Relaxed structures from a DFT study of self-trapped holes (a peroxide at charge +2) in amorphous In-Ga-Zn oxide (In:Ga:Zn = 4:2:3)

They can include metastable forms and reference structures, such as a clean host or a free molecule. Learned potentials proposed many of the starting structures, and made any amorphous part.

A periodic cell (Ga16In32O96Zn24, charge +1, net moment 1 μB), relaxed in HSE06:
168
Lattice="12.9333 0 0 0 12.9333 0 0 0 12.9333" pbc="T T T"
Zn 3.548 1.933 0.194
Zn 2.905 4.782 0.315
Zn 9.893 1.197 0.519
Ga 11.335 8.23 0.499
O 1.986 0.73 0.551
O 5.202 0.91 0.599
O 0.196 8.681 0.677
Zn 8.811 10.609 0.668
Ga 6.92 1.513 0.793
O 1.35 5.768 0.797
In 11.636 11.477 1.021
O 7.012 3.279 1.085
O 8.859 5.641 1.267
O 9.692 12.319 1.258
Zn 5.488 4.411 1.355
Zn 1.802 7.568 1.381
O 6.526 8.276 1.413
In 3.431 10.248 1.42
O 3.75 3.47 1.55
O 0.125 2.536 1.554
O 3.651 8.156 1.602
O 11.726 4.964 1.816
O 9.807 2.55 2.002
O 10.552 7.746 2.081
Ga 11.526 3.145 2.238
Zn 7.533 6.873 2.226
Zn 1.056 0.879 2.255
O 5.207 10.893 2.288
Zn 5.283 12.825 2.259
O 7.206 0.638 2.431
Ga 10.325 5.995 2.394
O 12.563 12.621 2.449
O 8.188 10.473 2.477
Zn 0.564 5.391 2.555
In 8.198 3.907 2.661
Ga 6.577 9.538 2.729
O 6.561 5.305 2.799
O 11.338 10.233 2.781
Zn 0.198 9.122 2.859
O 1.975 10.162 2.903
Ga 8.415 12.284 2.947
O 0.929 7.239 3.177
In 3.177 3.38 3.526
Zn 4.049 8.02 3.667
O 7.951 8.088 3.703
In 9.807 9.027 3.662
O 1.961 1.681 3.774
O 9.635 5.23 3.921
O 3.795 6.036 3.945
O 11.616 2.762 4.027
O 1.393 4.402 4.001
O 9.835 12.785 4.026
O 4.809 0.266 4.14
O 5.084 3.256 4.227
In 12.025 11.746 4.238
O 5.599 9.226 4.326
Zn 6.246 1.652 4.434
In 9.876 1.851 4.482
O 7.999 2.773 4.462
Zn 0.451 2.717 4.646
In 5.549 5.182 4.615
O 7.428 11.963 4.684
O 12.841 9.756 4.787
In 1.944 6.378 4.912
O 10.908 7.549 4.88
In 1.924 10.195 5.039
In 5.512 11.307 5.04
In 2.881 0.405 5.2
O 1.016 12.263 5.194
O 2.949 8.316 5.304
Zn 6.943 8.053 5.398
Ga 10.332 5.92 5.536
O 9.523 9.849 5.581
O 3.532 11.364 5.678
O 6.558 6.239 5.935
Ga 12.165 8.472 5.876
In 9.193 11.837 5.913
O 3.357 2.193 6.143
O 11.288 12.331 6.108
O 0.566 7.276 6.203
O 11.614 4.861 6.343
O 6.38 1.763 6.484
O 0.15 2.02 6.519
O 9.754 2.073 6.586
Zn 7.981 2.919 6.622
O 2.008 4.916 6.713
Zn 1.786 2.957 6.983
O 9.428 6.573 7.084
O 7.21 8.848 7.149
In 0.127 12.783 7.086
Ga 4.831 2.519 7.191
Zn 2.776 8.347 7.28
In 9.419 8.734 7.35
O 1.596 9.999 7.308
O 5.585 11.443 7.296
In 11.454 3.022 7.421
O 4.775 4.35 7.467
O 11.537 9.069 7.477
O 2.187 0.16 7.635
In 0.218 5.83 7.578
Zn 6.568 0.152 7.66
Zn 6.488 5.489 7.687
O 8.405 12.48 7.669
In 3.258 11.282 7.853
Ga 5.941 9.774 8.063
O 7.702 4.035 8.158
Ga 3.238 5.073 8.188
Zn 9.576 0.865 8.323
O 4.121 9.391 8.341
O 2.357 6.824 8.402
O 4.862 1.287 8.629
O 0.158 3.984 8.746
Ga 10.046 5.819 8.686
O 2.384 3.154 8.844
In 0.095 9.756 8.793
O 10.37 4.032 8.893
O 11.735 6.543 8.88
O 12.638 11.789 8.88
O 11.224 1.497 9.12
O 6.027 6.459 9.246
O 9.024 9.04 9.343
In 2.709 1.122 9.399
O 8.165 1.552 9.669
Ga 7.882 3.4 9.878
O 6.279 9.585 9.862
In 7.44 7.781 9.978
O 3.08 11.652 9.971
O 3.354 5.258 10.089
O 9.049 6.395 10.109
O 1.613 8.967 10.229
Ga 2.37 7.138 10.271
In 1.444 4.234 10.486
In 11.954 12.884 10.516
In 5.597 1.38 10.605
Zn 12.061 7.266 10.583
O 11.923 9.234 10.574
O 9.914 12.152 10.581
O 0.954 0.94 10.725
In 10.853 3.011 10.664
O 6.174 3.405 10.685
In 3.623 9.753 10.693
O 6.614 12.46 10.728
In 9.984 10.065 10.821
Ga 8.372 0.152 10.918
In 5.332 5.387 10.876
O 0.871 6.263 10.932
O 3.693 1.081 11.247
O 3.839 7.735 11.237
O 9.028 3.84 11.304
Ga 6.456 10.694 11.332
O 12.503 3.877 11.596
O 6.958 6.794 11.845
In 2.085 12.4 11.83
Zn 0.576 9.721 11.907
O 8.124 10.314 11.896
O 11.322 1.428 12.078
O 2.229 3.315 12.148
In 8.892 5.779 12.096
O 12.788 11.645 12.156
O 11.097 6.743 12.313
O 5.078 9.973 12.29
O 8.189 1.059 12.493
In 0.482 2.119 12.521
O 2.432 10.492 12.553
Zn 12.663 5.503 12.681
O 4.692 5.583 12.89
In 5.153 7.755 12.923
O 10.539 9.812 12.928
